CdAt2 (R-3m)

The starting structure is a guess, made by putting other elements into another crystal's structure, with its cell estimated from like compounds, by learned potentials and a fit to DFT's volumes.

Method
VASP relaxed the cell in HSE06+D3, with PBE PAW potentials (Cd, At), a 450 eV cutoff, Gaussian smearing of 0.02 eV, 25% exact exchange screened at 0.2 1/Å, Pulay mixing, and energies, forces and stresses corrected to twice the k-points along each axis by r2SCAN's change. A copy was also relaxed with r2SCAN+D3(BJ) (our DFT code) and the machine-learned potential PET-MAD-S 1.6+D3(BJ).

Computing times, on virtual CPUs of a shared AMD EPYC server
Method | k-points | One run
HSE06+D3 (VASP) | 4×4×4 | not given
r2SCAN+D3(BJ) (our DFT code) | 7×7×7 | 45 s on 1 CPU
LAK (VASP) | 7×7×7 | not given
MGGAC (VASP) | 7×7×7 | not given
PET-MAD-S 1.6+D3(BJ) | n/a | under 1 s on 1 CPU
One run is the wall time to compute the 3-atom cell from scratch, at fixed geometry with those k-points, plus any analysis of its bands, orbitals and charges, which differs between methods. Semilocal runs correct the energies, forces and stresses of HSE06+D3 (VASP) for a coarse k-mesh, and a single run's time leaves them out.

Spin-orbit coupling splits the 6p bands of At by 2 eV or more, so the gaps, masses and densities of states of a method without it are rough. HSE06+D3 (VASP): In tests on layered crystals, this functional mostly had a layer's own lattice within 1%, but put the layers 2 to 3% too far apart. The HSE06+D3 k-mesh is coarse, which can put its gap about 0.05 eV off.

Structure
The crystal is trigonal (R-3m). Its primitive cell in extended XYZ format, in Å:
3
Lattice="2.1854 3.7853 0 -2.1854 3.7853 0 0 -2.5235 7.2184" pbc="T T T"
Cd 0 0 0
At 0 0 5.442
At 0 5.047 1.776

Properties
Band gap (eV): HSE06+D3 gives 2.20, r2SCAN+D3(BJ) gives 1.85
Formation energy (eV/atom): r2SCAN+D3(BJ) gives −0.790, PET-MAD-S 1.6+D3(BJ) gives −0.704
Volume per atom (Å³): HSE06+D3 gives 39.81, r2SCAN+D3(BJ) gives 39.13, PET-MAD-S 1.6+D3(BJ) gives 37.54
Bulk modulus (GPa): PET-MAD-S 1.6+D3(BJ) gives 18

In HSE06+D3 the gap is indirect; the conduction edge is mainly Cd s, At s and At p. rVV10 in our DFT code disagrees on the band gap, giving 0.93 eV. All-electron LDA in the program FLEUR disagrees on the band gap, giving 1.14 eV.

Stability
At 0 K, rVV10 in our DFT code finds no imaginary vibration at the zone centre.